Relaxed surfaces of AgDy2O4 (Cmce)

Miller indices refer to the conventional cell with roughly a = 11.8 Å, b = 5.8 Å, c = 5.8 Å. A slab's termination, or an adsorbate's site, needn't be the most stable one. Unless it was free, the lattice is the bulk crystal's, which may come from another functional.

A (311) slab (8 Ag, 16 Dy and 32 O atoms), relaxed in r2SCAN+rVV10:
56
Lattice="8.0358 0 0 2.0029 8.3696 0 0 0 26.4935" pbc="T T F"
O 7.866 7.528 8.079
O 4.108 2.281 8.548
O 7.969 2.26 8.511
O 2.115 6.234 8.818
Ag 4.154 5.816 8.959
Ag 8.181 5.817 9.043
Dy 7.813 0.096 9.108
Dy 4.22 0.178 9.14
Dy 2.01 2.83 9.241
Dy 6.065 3.059 9.271
O 6.189 5.383 9.414
O 1.988 0.679 9.668
O 6.032 0.988 10.111
O 8.689 4.325 10.328
O 3.417 4.232 10.525
O 5.992 7.827 11.221
O 1.998 7.785 11.252
O 5.948 3.405 11.528
Dy 2.029 5.602 11.724
Ag 4.015 2.865 11.849
Ag 8.04 2.893 11.82
Dy 5.988 5.651 11.805
Dy 1.987 0.127 11.925
Dy 6.021 0.077 12.109
O 2.08 2.4 12.188
O 8.002 6.265 12.495
O 4.028 6.346 12.612
O 4.601 1.484 13.213
O 7.449 1.409 13.281
O 1.989 4.917 13.882
O 6.05 4.998 13.999
O 1.934 0.494 14.305
Dy 6.028 2.816 14.384
Ag 8.035 0.028 14.645
Dy 2.027 2.766 14.569
Ag 4.01 0 14.674
Dy 8.064 5.612 14.689
Dy 3.987 5.661 14.769
O 8.105 7.857 14.966
O 4.018 3.478 15.242
O 8.06 3.436 15.272
O 2.6 7.031 15.968
O 5.363 6.938 16.166
O 6.018 1.906 16.383
O 2.026 2.215 16.826
O 7.864 5.88 17.08
Dy 7.988 8.204 17.223
Dy 2.004 0.064 17.252
Dy 7.829 2.715 17.354
Dy 4.236 2.797 17.386
Ag 1.862 5.447 17.535
Ag 5.872 5.446 17.45
O 3.902 5.029 17.675
O 7.942 0.613 17.945
O 4.08 0.633 17.983
O 6.186 3.735 18.414

A (310) slab (8 Ag, 16 Dy and 32 O atoms), relaxed in r2SCAN+rVV10:
56
Lattice="5.6793 0 0 0 10.3173 0 0 0 27.6546" pbc="T T F"
O 1.379 1.934 7.886
Ag 2.888 3.286 8.202
O 1.109 8.64 8.181
Dy 2.447 0.048 8.339
O 3.812 8.573 8.371
Dy 2.4 7.031 8.662
O 4.502 4.116 9.224
O 1.66 4.901 9.263
Dy 0.117 2.265 9.723
O 4.137 0.676 9.753
Ag 5.599 5.706 9.827
Dy 5.379 9.025 9.795
O 1.285 0.301 10.157
O 3.812 6.563 10.366
O 0.997 7.242 10.637
Dy 3.072 4.519 11.215
O 1.593 2.816 11.335
Dy 2.915 1.051 11.588
O 4.412 2.77 11.627
Ag 2.873 7.982 11.567
O 4.75 8.879 12.137
O 1.951 9.483 12.676
O 1.673 5.235 12.886
O 4.492 5.298 12.944
Dy 0.24 3.5 13.033
Dy 0.219 7.006 13.011
Ag 0.154 0.032 13.06
O 3.981 0.737 13.662
O 1.142 1.611 13.994
Ag 2.994 2.315 14.596
Dy 3.059 5.66 14.645
Dy 3.08 9.165 14.623
O 1.653 7.368 14.712
O 4.513 7.43 14.77
O 4.79 3.182 14.98
O 1.911 3.786 15.519
O 1.573 9.896 16.029
Dy 0.076 1.297 16.068
Ag 0.033 4.684 16.089
O 4.433 9.85 16.321
Dy 0.233 8.147 16.441
O 3.837 5.423 17.019
O 0.973 6.103 17.29
O 4.125 2.047 17.499
Ag 2.759 6.96 17.829
Dy 2.957 0.083 17.933
O 1.297 1.672 17.904
Dy 2.539 3.64 17.861
O 4.5 7.765 18.393
O 1.662 8.55 18.432
Dy 5.239 5.635 18.994
Dy 5.286 2.3 19.317
O 0.972 4.092 19.285
O 3.949 4.026 19.475
Ag 0.048 9.38 19.454
O 4.218 0.415 19.771

A (100) slab (4 Ag, 8 Dy and 16 O atoms), relaxed in r2SCAN+rVV10:
28
Lattice="5.6793 0 0 0 5.685 0 0 0 26.955" pbc="T T F"
Ag 0 0 7.857
O 1.375 1.377 8.135
O 4.304 4.308 8.135
Dy 2.84 0 9.464
Dy 0 2.843 9.464
O 4.213 1.468 10.425
O 1.466 4.217 10.425
O 1.397 1.398 10.712
O 4.283 4.287 10.712
Dy 0 0 11.619
Dy 2.84 2.843 11.63
O 4.688 0.992 13.415
O 0.992 4.693 13.415
Ag 2.84 0 13.477
O 1.849 1.849 13.538
Ag 0 2.843 13.476
O 3.83 3.836 13.538
Dy 0 0 15.322
Dy 2.84 2.843 15.334
O 4.237 1.445 16.241
O 1.443 4.24 16.241
O 1.373 1.374 16.528
O 4.306 4.311 16.528
Dy 2.84 0 17.489
Dy 0 2.843 17.489
O 4.214 1.466 18.818
O 1.465 4.219 18.818
Ag 2.84 2.843 19.097

A (311) slab (12 Ag, 24 Dy and 48 O atoms), relaxed in r2SCAN+rVV10 with the first 30 atoms held:
84
Lattice="8.0358 0 0 2.0029 8.3696 0 0 0 32.0694" pbc="T T F"
O 4.624 1.446 13.248
O 7.425 1.448 13.246
O 1.958 4.942 13.911
O 6.07 4.874 13.976
O 2.007 0.438 14.219
Ag 0 0 14.641
Ag 4.018 0 14.641
Dy 2.007 2.73 14.578
Dy 6.025 2.73 14.578
Dy 4.014 5.64 14.703
Dy 8.032 5.64 14.703
O 8.032 7.931 15.063
O 3.969 3.495 15.305
O 8.081 3.428 15.37
O 2.613 6.922 16.036
O 5.414 6.924 16.034
O 5.98 2.049 16.699
O 2.056 1.981 16.764
O 8.032 5.915 17.006
Ag 2.007 5.476 17.429
Ag 6.025 5.476 17.429
Dy 4.014 8.206 17.366
Dy 8.032 8.206 17.366
Dy 4.018 2.747 17.491
Dy 8.036 2.747 17.491
O 4.018 5.038 17.851
O 7.991 0.602 18.093
O 4.067 0.535 18.158
O 1.4 4.031 18.822
O 6.635 4.029 18.824
O 7.861 7.498 8.049
O 7.973 2.248 8.494
O 4.089 2.258 8.522
O 2.103 6.209 8.789
Ag 4.138 5.791 8.963
Ag 8.171 5.797 9.028
Dy 7.816 0.074 9.081
Dy 4.212 0.152 9.111
Dy 2.006 2.814 9.243
Dy 6.051 3.038 9.223
O 6.179 5.371 9.39
O 1.984 0.658 9.644
O 6.03 0.964 10.063
O 8.674 4.319 10.345
O 3.389 4.208 10.526
O 1.999 7.764 11.234
O 5.999 7.811 11.197
O 5.948 3.383 11.445
Dy 2.016 5.583 11.738
Ag 8.01 2.902 11.822
Dy 6.015 5.616 11.78
Dy 1.991 0.105 11.899
Ag 4.017 2.848 11.865
Dy 6.027 0.094 12.072
O 2.046 2.4 12.19
O 7.989 6.296 12.516
O 4.047 6.299 12.571
O 3.981 7.547 19.499
O 8.074 7.55 19.554
O 3.979 3.077 19.88
Dy 8.033 5.382 19.997
Ag 2.008 2.628 20.204
Ag 6.05 2.575 20.248
Dy 4.033 5.371 20.17
Dy 2.013 8.23 20.29
Dy 6.012 8.263 20.332
O 8.113 2.093 20.624
O 6.029 6.082 20.835
O 2.029 6.035 20.873
O 2.636 1.268 21.543
O 5.386 1.157 21.724
O 8.031 4.513 22.007
O 4.041 4.819 22.426
O 7.882 0.106 22.679
Dy 8.009 2.438 22.846
Dy 4.019 2.662 22.826
Dy 1.813 5.324 22.958
Dy 6.245 5.402 22.988
Ag 7.893 8.049 23.042
Ag 3.89 8.055 23.106
O 5.925 7.637 23.28
O 1.935 3.218 23.547
O 6.088 3.229 23.575
O 8.202 6.348 24.02
